Relaxed structures: CdGaSbTe

In CdGaSbTe, every Sb atom was replaced by P or Bi. Each began in the structure of CdGaSbTe, and the atoms and the lattice relaxed within its symmetry.

CdGaSbTe (R3m), relaxed in r2SCAN (VASP):
{"group": "R3m", "cell": {"a": 4.446, "c": 22.334}, "sites": [["Cd", "3a", 0, 0, 0.9993], ["Ga", "3a", 0, 0, 0.5047], ["Sb", "3a", 0, 0, 0.8744], ["Te", "3a", 0, 0, 0.385]]}

CdGaSbTe (R3m), relaxed in MS-PBEl (VASP):
{"group": "R3m", "cell": {"a": 4.474, "c": 22.264}, "sites": [["Cd", "3a", 0, 0, 0.0006], ["Ga", "3a", 0, 0, 0.4945], ["Sb", "3a", 0, 0, 0.1256], ["Te", "3a", 0, 0, 0.6158]]}

CdGaSbTe (R3m), relaxed in optB88-vdW (SIESTA):
{"group": "R3m", "cell": {"a": 4.516, "c": 22.63}, "sites": [["Cd", "3a", 0, 0, 0.9995], ["Ga", "3a", 0, 0, 0.505], ["Sb", "3a", 0, 0, 0.8747], ["Te", "3a", 0, 0, 0.3842]]}

CdGaPTe (R3m), relaxed in PBEsol (Quantum ESPRESSO):
{"group": "R3m", "cell": {"a": 4.115, "c": 21.523}, "sites": [["Cd", "3a", 0, 0, 0.99], ["Ga", "3a", 0, 0, 0.5113], ["P", "3a", 0, 0, 0.8742], ["Te", "3a", 0, 0, 0.3879]]}

CdGaPTe (R3m), relaxed in MS-PBEl (VASP):
{"group": "R3m", "cell": {"a": 4.161, "c": 21.704}, "sites": [["Cd", "3a", 0, 0, 0.0094], ["Ga", "3a", 0, 0, 0.4888], ["P", "3a", 0, 0, 0.126], ["Te", "3a", 0, 0, 0.6124]]}

CdGaPTe (R3m), relaxed in optB88-vdW (SIESTA):
{"group": "R3m", "cell": {"a": 4.208, "c": 21.949}, "sites": [["Cd", "3a", 0, 0, 0.9901], ["Ga", "3a", 0, 0, 0.5115], ["P", "3a", 0, 0, 0.8743], ["Te", "3a", 0, 0, 0.3876]]}

CdGaBiTe (R3m), relaxed in PBEsol (Quantum ESPRESSO):
{"group": "R3m", "cell": {"a": 4.515, "c": 22.388}, "sites": [["Bi", "3a", 0, 0, 0.8749], ["Cd", "3a", 0, 0, 0.0025], ["Ga", "3a", 0, 0, 0.5028], ["Te", "3a", 0, 0, 0.3832]]}

CdGaBiTe (R3m), relaxed in MS-PBEl (VASP):
{"group": "R3m", "cell": {"a": 4.561, "c": 22.628}, "sites": [["Bi", "3a", 0, 0, 0.1252], ["Cd", "3a", 0, 0, 0.9979], ["Ga", "3a", 0, 0, 0.4972], ["Te", "3a", 0, 0, 0.6163]]}

CdGaBiTe (R3m), relaxed in optB88-vdW (SIESTA):
{"group": "R3m", "cell": {"a": 4.61, "c": 22.875}, "sites": [["Bi", "3a", 0, 0, 0.8749], ["Cd", "3a", 0, 0, 0.0021], ["Ga", "3a", 0, 0, 0.5032], ["Te", "3a", 0, 0, 0.3832]]}

CdGaBiTe (R3m), held on the lattice of CdGaSbTe, relaxed in r2SCAN (VASP):
{"group": "R3m", "cell": {"a": 4.447, "c": 22.329}, "sites": [["Bi", "3a", 0, 0, 0.8748], ["Cd", "3a", 0, 0, 0.0015], ["Ga", "3a", 0, 0, 0.5027], ["Te", "3a", 0, 0, 0.3843]]}

CdGaBiTe (R3m), held on the lattice of CdGaSbTe, relaxed in PBEsol (Quantum ESPRESSO):
{"group": "R3m", "cell": {"a": 4.423, "c": 22.138}, "sites": [["Bi", "3a", 0, 0, 0.1249], ["Cd", "3a", 0, 0, 0.998], ["Ga", "3a", 0, 0, 0.4973], ["Te", "3a", 0, 0, 0.6164]]}

CdGaBiTe (R3m), held on the lattice of CdGaSbTe, relaxed in MS-PBEl (VASP):
{"group": "R3m", "cell": {"a": 4.476, "c": 22.249}, "sites": [["Bi", "3a", 0, 0, 0.1252], ["Cd", "3a", 0, 0, 0.9981], ["Ga", "3a", 0, 0, 0.4969], ["Te", "3a", 0, 0, 0.6163]]}

CdGaBiTe (R3m), held on the lattice of CdGaSbTe, relaxed in optB88-vdW (SIESTA):
{"group": "R3m", "cell": {"a": 4.518, "c": 22.616}, "sites": [["Bi", "3a", 0, 0, 0.1249], ["Cd", "3a", 0, 0, 0.9984], ["Ga", "3a", 0, 0, 0.497], ["Te", "3a", 0, 0, 0.6164]]}
